Relaxed structures from a DFT study of CHOH adsorbed on Si-terminated CoSi2(111)

They can include metastable forms and reference structures, such as a clean host or a free molecule. Learned potentials proposed many of the starting structures, and made any amorphous part.

A slab (CCo36H2OSi72), relaxed in rev-vdW-DF2 with the first 54 atoms held:
112
Lattice="11.3475 0 0 -5.6737 9.8272 0 0 0 27.5" pbc="T T F"
Si 0 2.184 6
Si 3.783 2.184 6
Si 7.565 2.184 6
Si -1.891 5.46 6
Si 1.891 5.46 6
Si 5.674 5.46 6
Si -3.782 8.735 6
Si 0 8.735 6
Si 3.783 8.735 6
Co 1.891 1.092 6.772
Co 5.674 1.092 6.772
Co 9.456 1.092 6.772
Co 0 4.368 6.772
Co 3.783 4.368 6.772
Co 7.565 4.368 6.772
Co -1.891 7.643 6.772
Co 1.891 7.643 6.772
Co 5.674 7.643 6.772
Si 0 0 7.544
Si 3.783 0 7.544
Si 7.565 0 7.544
Si -1.891 3.276 7.544
Si 1.891 3.276 7.544
Si 5.674 3.276 7.544
Si -3.783 6.552 7.544
Si 0 6.552 7.544
Si 3.783 6.552 7.544
Si 1.891 1.092 9.088
Si 5.674 1.092 9.088
Si 9.456 1.092 9.088
Si 0 4.368 9.088
Si 3.783 4.368 9.088
Si 7.565 4.368 9.088
Si -1.891 7.643 9.088
Si 1.891 7.643 9.088
Si 5.674 7.643 9.088
Co 0 0 9.861
Co 3.783 0 9.861
Co 7.565 0 9.861
Co -1.891 3.276 9.861
Co 1.891 3.276 9.861
Co 5.674 3.276 9.861
Co -3.783 6.552 9.861
Co 0 6.552 9.861
Co 3.783 6.552 9.861
Si 0 2.184 10.633
Si 3.783 2.184 10.633
Si 7.565 2.184 10.633
Si -1.891 5.46 10.633
Si 1.891 5.46 10.633
Si 5.674 5.46 10.633
Si -3.782 8.735 10.633
Si 0 8.735 10.633
Si 3.783 8.735 10.633
Si -1.86 3.261 12.188
Si 1.922 3.258 12.188
Si 5.709 3.272 12.196
Si -3.757 6.536 12.192
Si 0.03 6.535 12.19
Si 3.813 6.54 12.176
Si -5.648 9.806 12.194
Si -1.869 9.805 12.191
Si 1.932 9.809 12.195
Co 0.025 2.17 12.936
Co 3.814 2.165 12.926
Co 7.6 2.173 12.942
Co -1.868 5.447 12.938
Co 1.919 5.443 12.937
Co -3.764 8.715 12.942
Co 0.025 8.722 12.927
Co 5.698 5.46 12.959
Co 3.816 8.715 12.959
Si 1.914 1.079 13.702
Si 5.7 1.08 13.701
Si 9.481 1.076 13.72
Si 0.017 4.355 13.701
Si 3.805 4.353 13.691
Si 7.585 4.359 13.715
Si -1.87 7.633 13.712
Si 1.911 7.629 13.699
Si 5.696 7.636 13.763
Si 0.029 2.18 15.246
Si 3.815 2.17 15.235
Si 1.881 5.431 15.235
Si -1.859 5.452 15.249
Si 0.028 8.723 15.239
Si 7.6 2.176 15.26
Si 5.683 5.476 15.274
Si -3.767 8.715 15.26
Si 3.821 8.702 15.275
Co 1.935 1.082 16.001
Co 5.701 1.077 16.003
Co 9.484 1.071 16.032
Co 0.012 4.353 16.012
Co 3.8 4.356 15.98
Co 7.581 4.373 16.023
Co -1.861 7.645 16.016
Co 1.914 7.626 15.995
Co 5.723 7.649 16.161
Si 5.69 3.254 16.649
Si 3.817 0 16.693
Si 0.053 0.057 16.659
Si -1.878 3.265 16.701
Si 1.908 3.261 16.671
Si -3.711 6.546 16.69
Si 0.017 6.549 16.683
Si 3.722 6.5 16.721
Si 1.899 9.816 16.678
C 4.953 7.013 18.051
H 5.514 6.181 18.498
H 4.127 8.649 18.671
O 4.701 7.937 19.029

A slab (CCo36H2OSi72), relaxed in rev-vdW-DF2 with the first 54 atoms held:
112
Lattice="11.3475 0 0 -5.6737 9.8272 0 0 0 27.5" pbc="T T F"
Si 0 2.184 6
Si 3.783 2.184 6
Si 7.565 2.184 6
Si -1.891 5.46 6
Si 1.891 5.46 6
Si 5.674 5.46 6
Si -3.782 8.735 6
Si 0 8.735 6
Si 3.783 8.735 6
Co 1.891 1.092 6.772
Co 5.674 1.092 6.772
Co 9.456 1.092 6.772
Co 0 4.368 6.772
Co 3.783 4.368 6.772
Co 7.565 4.368 6.772
Co -1.891 7.643 6.772
Co 1.891 7.643 6.772
Co 5.674 7.643 6.772
Si 0 0 7.544
Si 3.783 0 7.544
Si 7.565 0 7.544
Si -1.891 3.276 7.544
Si 1.891 3.276 7.544
Si 5.674 3.276 7.544
Si -3.783 6.552 7.544
Si 0 6.552 7.544
Si 3.783 6.552 7.544
Si 1.891 1.092 9.088
Si 5.674 1.092 9.088
Si 9.456 1.092 9.088
Si 0 4.368 9.088
Si 3.783 4.368 9.088
Si 7.565 4.368 9.088
Si -1.891 7.643 9.088
Si 1.891 7.643 9.088
Si 5.674 7.643 9.088
Co 0 0 9.861
Co 3.783 0 9.861
Co 7.565 0 9.861
Co -1.891 3.276 9.861
Co 1.891 3.276 9.861
Co 5.674 3.276 9.861
Co -3.783 6.552 9.861
Co 0 6.552 9.861
Co 3.783 6.552 9.861
Si 0 2.184 10.633
Si 3.783 2.184 10.633
Si 7.565 2.184 10.633
Si -1.891 5.46 10.633
Si 1.891 5.46 10.633
Si 5.674 5.46 10.633
Si -3.782 8.735 10.633
Si 0 8.735 10.633
Si 3.783 8.735 10.633
Si -1.859 3.26 12.178
Si 1.917 3.258 12.194
Si 5.707 3.257 12.187
Si -3.743 6.529 12.195
Si 0.027 6.529 12.193
Si 3.806 6.527 12.192
Si -5.642 9.819 12.196
Si -1.858 9.809 12.188
Si 1.922 9.807 12.19
Co 3.812 2.168 12.933
Co 7.594 2.166 12.938
Co 1.91 5.441 12.941
Co 5.7 5.443 12.932
Co -3.748 8.719 12.937
Co 0.027 8.715 12.94
Co 3.81 8.714 12.928
Co 0.024 2.178 12.957
Co -1.857 5.437 12.957
Si 1.911 1.08 13.705
Si 5.693 1.077 13.702
Si 9.478 1.076 13.702
Si 3.801 4.355 13.708
Si 7.586 4.351 13.697
Si -1.868 7.626 13.717
Si 1.915 7.628 13.715
Si 5.699 7.632 13.702
Si 0.026 4.354 13.758
Si 3.814 2.173 15.243
Si 7.558 2.155 15.237
Si 5.695 5.448 15.245
Si 0.03 8.733 15.248
Si 3.807 8.731 15.239
Si 0.013 2.204 15.279
Si -1.86 5.426 15.266
Si 1.901 5.447 15.258
Si -3.752 8.726 15.254
Co 1.908 1.085 16.005
Co 5.688 1.076 16.013
Co 9.474 1.089 16
Co 7.588 4.349 15.99
Co 3.803 4.369 16.012
Co -1.861 7.622 16.025
Co 1.926 7.635 16.023
Co 5.692 7.636 16.003
Co 0.044 4.39 16.154
Si 9.416 3.214 16.749
Si 1.961 3.25 16.666
Si 5.682 3.27 16.678
Si -3.78 6.551 16.656
Si 0.041 6.598 16.688
Si 3.813 6.553 16.692
Si -5.661 9.816 16.666
Si -1.884 9.819 16.695
Si 1.914 9.819 16.682
C -0.854 4.171 17.995
H -1.405 5.036 18.401
O -0.092 3.519 18.955
H -0.247 3.924 19.828

A slab (CCo36H2OSi72), relaxed in rev-vdW-DF2 with the first 54 atoms held:
112
Lattice="11.3475 0 0 -5.6737 9.8272 0 0 0 27.5" pbc="T T F"
Si 0 2.184 6
Si 3.783 2.184 6
Si 7.565 2.184 6
Si -1.891 5.46 6
Si 1.891 5.46 6
Si 5.674 5.46 6
Si -3.782 8.735 6
Si 0 8.735 6
Si 3.783 8.735 6
Co 1.891 1.092 6.772
Co 5.674 1.092 6.772
Co 9.456 1.092 6.772
Co 0 4.368 6.772
Co 3.783 4.368 6.772
Co 7.565 4.368 6.772
Co -1.891 7.643 6.772
Co 1.891 7.643 6.772
Co 5.674 7.643 6.772
Si 0 0 7.544
Si 3.783 0 7.544
Si 7.565 0 7.544
Si -1.891 3.276 7.544
Si 1.891 3.276 7.544
Si 5.674 3.276 7.544
Si -3.783 6.552 7.544
Si 0 6.552 7.544
Si 3.783 6.552 7.544
Si 1.891 1.092 9.088
Si 5.674 1.092 9.088
Si 9.456 1.092 9.088
Si 0 4.368 9.088
Si 3.783 4.368 9.088
Si 7.565 4.368 9.088
Si -1.891 7.643 9.088
Si 1.891 7.643 9.088
Si 5.674 7.643 9.088
Co 0 0 9.861
Co 3.783 0 9.861
Co 7.565 0 9.861
Co -1.891 3.276 9.861
Co 1.891 3.276 9.861
Co 5.674 3.276 9.861
Co -3.783 6.552 9.861
Co 0 6.552 9.861
Co 3.783 6.552 9.861
Si 0 2.184 10.633
Si 3.783 2.184 10.633
Si 7.565 2.184 10.633
Si -1.891 5.46 10.633
Si 1.891 5.46 10.633
Si 5.674 5.46 10.633
Si -3.782 8.735 10.633
Si 0 8.735 10.633
Si 3.783 8.735 10.633
Si -1.86 3.257 12.188
Si 1.924 3.26 12.176
Si 5.699 3.257 12.193
Si -3.76 6.528 12.191
Si 0.043 6.532 12.195
Si 3.809 6.528 12.193
Si -5.644 9.807 12.19
Si -1.858 9.82 12.196
Si 1.924 9.809 12.188
Co 0.028 2.165 12.938
Co 7.593 2.166 12.934
Co -1.863 5.446 12.927
Co 5.691 5.439 12.941
Co -3.754 8.714 12.926
Co 0.036 8.723 12.942
Co 3.808 8.714 12.94
Co 3.807 2.179 12.957
Co 1.928 5.436 12.961
Si 1.913 1.076 13.699
Si 5.694 1.083 13.716
Si 9.475 1.075 13.701
Si 0.02 4.353 13.692
Si 7.586 4.355 13.7
Si -1.865 7.633 13.7
Si 1.915 7.627 13.719
Si 5.698 7.628 13.711
Si 3.808 4.354 13.762
Si -0.01 2.153 15.235
Si 7.596 2.173 15.243
Si -1.867 5.456 15.237
Si -3.757 8.729 15.236
Si 3.793 2.199 15.273
Si 1.929 5.424 15.275
Si 5.684 5.447 15.259
Si 0.033 8.731 15.26
Si 3.812 8.729 15.251
Co 1.907 1.086 15.995
Co 5.687 1.092 16.025
Co 9.468 1.076 16.012
Co 0.017 4.354 15.982
Co 7.596 4.375 15.999
Co -1.871 7.639 16.001
Co 1.923 7.621 16.029
Co 5.71 7.635 16.017
Co 3.829 4.375 16.161
Si 1.833 3.219 16.722
Si -1.884 3.27 16.671
Si 5.763 3.266 16.658
Si -3.751 6.555 16.691
Si 0.003 6.552 16.656
Si 3.829 6.59 16.691
Si -5.653 9.817 16.681
Si -1.884 9.813 16.669
Si 1.901 9.819 16.701
C 2.896 4.034 18.048
H 2.453 4.934 18.497
H 3.903 2.501 18.665
O 3.572 3.352 19.023
